Relaxed crystal structures

HoGaO3 (Pnma), relaxed in r2SCAN+U:
{"group": "Pnma", "cell": {"a": 5.524, "b": 7.516, "c": 5.221}, "sites": [["Ho", "4c", 0.0694, 0.25, 0.4807], ["Ga", "4a", 0, 0, 0], ["O", "4c", 0.4635, 0.25, 0.6095], ["O", "8d", 0.1958, 0.556, 0.6939]]}
